Relaxed surfaces of ZnMoO4 (P2/c)

Miller indices refer to the conventional cell with roughly a = 4.7 Å, b = 5.7 Å, c = 4.9 Å, beta = 90.3°. A slab's termination, or an adsorbate's site, needn't be the most stable one. Unless it was free, the lattice is the bulk crystal's, which may come from another functional.

A (111) slab (8 Mo, 32 O and 8 Zn atoms), relaxed in r2SCAN+rVV10:
48
Lattice="6.7367 0 0 3.2278 6.6327 0 0 0 26.4044" pbc="T T F"
O 9.24 5.522 7.139
O 2.642 2.059 7.88
O 4.724 3.883 8.108
O 5.919 1.506 8.372
Mo 4.226 2.3 8.662
Mo 9.042 5.977 8.74
O 7.26 6.614 8.779
Zn 1.026 1.896 8.902
Zn 5.716 5.469 8.887
O 4.126 6.478 9.279
O 8.874 4.432 9.595
O 6.234 4.107 10.234
O 3.916 2.4 10.399
O 1.21 2.011 10.881
O 5.823 0.233 11.046
Zn 2.447 3.767 11.446
O 5.895 6.505 11.542
Mo 0.794 0.414 11.633
O 4.045 4.992 11.803
Zn 4.213 1.062 11.925
Mo 5.901 4.408 11.921
O 7.679 4.652 12.447
O 5.573 2.8 12.611
O 2.901 2.492 13.049
O 0.608 0.729 13.355
O 4.673 0.421 13.794
O 5.794 5.201 13.958
Zn 6.033 2.159 14.479
Mo 7.573 5.446 14.483
O 2.692 4.862 14.601
Mo 2.715 2.807 14.771
O 7.578 3.349 14.862
Zn 4.29 6.086 14.958
O 4.423 2.988 15.359
O 2.299 1.209 15.523
O 6.329 0.821 16.005
O 7.239 5.746 16.17
O 4.599 5.422 16.81
O 2.61 3.376 17.126
Zn 2.483 1.325 17.503
Zn 7.757 4.384 17.518
O 6.213 3.24 17.625
Mo 6.02 0.92 17.743
Mo 4.431 3.876 17.664
O 4.326 1.715 18.032
O 8.75 5.971 18.297
O 0.867 1.162 18.524
O 4.234 4.331 19.265

A (120) slab (10 Mo, 40 O and 10 Zn atoms), relaxed in r2SCAN+rVV10:
60
Lattice="4.8609 0 0 0.0043 10.9368 0 0 0 26.8196" pbc="T T F"
O 2.946 3.882 7.063
O 2.992 9.643 7.111
O 0.747 7.906 7.234
Zn 3.823 0.164 7.939
Mo 1.696 8.955 8.143
O 4.381 1.899 8.384
Mo 3.629 3.617 8.567
O 0.684 10.408 8.567
O 0.237 4.61 8.652
Zn 1.105 1.226 9.586
O 2.076 2.862 9.643
O 2.746 5.141 9.641
O 2.311 8.048 9.581
O 2.96 10.871 9.816
Zn 3.638 6.774 10.227
Mo 1.216 4.444 10.609
O 4.618 3.376 10.826
O 0.52 6.13 10.852
O 4.542 8.795 10.912
O 0.311 0.563 11.238
Mo 3.676 10.279 11.34
Zn 1.245 7.908 11.831
O 2.697 1.196 12.201
O 2.002 4.109 12.182
O 2.935 6.878 12.176
O 2.171 9.69 12.206
Zn 3.63 2.945 12.498
Mo 1.19 0.624 13.093
O 4.54 10.382 13.248
O 4.435 4.795 13.354
O 0.428 2.167 13.465
O 0.327 7.517 13.571
Mo 3.673 6.339 13.726
Zn 1.233 4.017 14.322
O 1.928 0.084 14.644
O 2.861 2.854 14.638
O 2.166 5.766 14.619
O 2.696 8.209 14.614
Zn 3.622 9.991 14.989
Mo 1.191 7.62 15.479
O 4.552 6.399 15.582
O 0.326 9.104 15.908
O 4.343 0.833 15.968
O 0.245 3.587 15.993
Mo 3.647 2.518 16.211
Zn 1.225 0.188 16.593
O 1.907 7.028 17.003
O 2.117 1.821 17.178
O 2.787 4.101 17.177
Zn 3.758 5.736 17.233
O 2.556 9.852 17.239
O 4.627 2.352 18.168
Mo 1.234 3.346 18.253
O 4.184 7.491 18.252
O 0.482 5.063 18.436
Mo 3.171 8.944 18.676
Zn 1.04 6.798 18.88
O 4.121 9.993 19.585
O 1.875 8.256 19.709
O 1.917 3.08 19.756

A (010) slab (6 Mo, 24 O and 6 Zn atoms), relaxed in r2SCAN+rVV10 with the first 16 atoms held:
36
Lattice="4.662 0 0 -0.0023 4.8609 0 0 0 30.3324" pbc="T T F"
O 3.469 0.459 11.609
O 1.192 1.972 11.609
O 3.468 2.889 13.006
O 1.191 4.402 13.006
Zn 2.33 1.215 13.371
Mo -0.002 3.646 14.081
O 3.645 0.294 14.564
O 1.016 2.137 14.564
O 3.644 2.724 15.768
O 1.015 4.567 15.768
Mo -0.001 1.215 16.252
Zn 2.329 3.646 16.961
O 3.469 0.459 17.326
O 1.192 1.972 17.326
O 3.468 2.889 18.723
O 1.191 4.402 18.723
O 3.533 2.758 7.264
O 1.125 4.533 7.264
Zn 2.33 1.215 7.847
Mo -0.002 3.646 8.292
O 3.627 0.251 8.857
O 1.034 2.18 8.857
O 3.638 2.705 10.029
O 1.021 4.587 10.029
Mo -0.001 1.215 10.539
Zn 2.329 3.646 11.222
Zn 2.33 1.215 19.111
Mo -0.002 3.646 19.793
O 3.639 0.274 20.303
O 1.022 2.156 20.303
O 3.626 2.681 21.475
O 1.032 4.61 21.475
Mo -0.001 1.215 22.041
Zn 2.329 3.646 22.485
O 3.534 0.327 23.068
O 1.127 2.103 23.068
